Relaxed crystal structures

UIr2Ge2 (P4/nmm), no spin, relaxed in r2SCAN:
{"group": "P4/nmm", "origin": 2, "cell": {"a": 4.181, "c": 9.987}, "sites": [["U", "2c", 0.25, 0.25, 0.255], ["Ir", "2a", 0.75, 0.25, 0], ["Ir", "2c", 0.25, 0.25, 0.63], ["Ge", "2b", 0.75, 0.25, 0.5], ["Ge", "2c", 0.25, 0.25, 0.8665]]}

UIrGe2 (Immm), relaxed in r2SCAN:
{"group": "Immm", "cell": {"a": 4.303, "b": 8.834, "c": 16.218}, "sites": [["U", "4g", 0, 0.2444, 0], ["U", "4i", 0, 0, 0.2067], ["Ir", "8l", 0, 0.2486, 0.3555], ["Ge", "4i", 0, 0, 0.4249], ["Ge", "4j", 0.5, 0, 0.0751], ["Ge", "8l", 0, 0.3436, 0.2003]]}
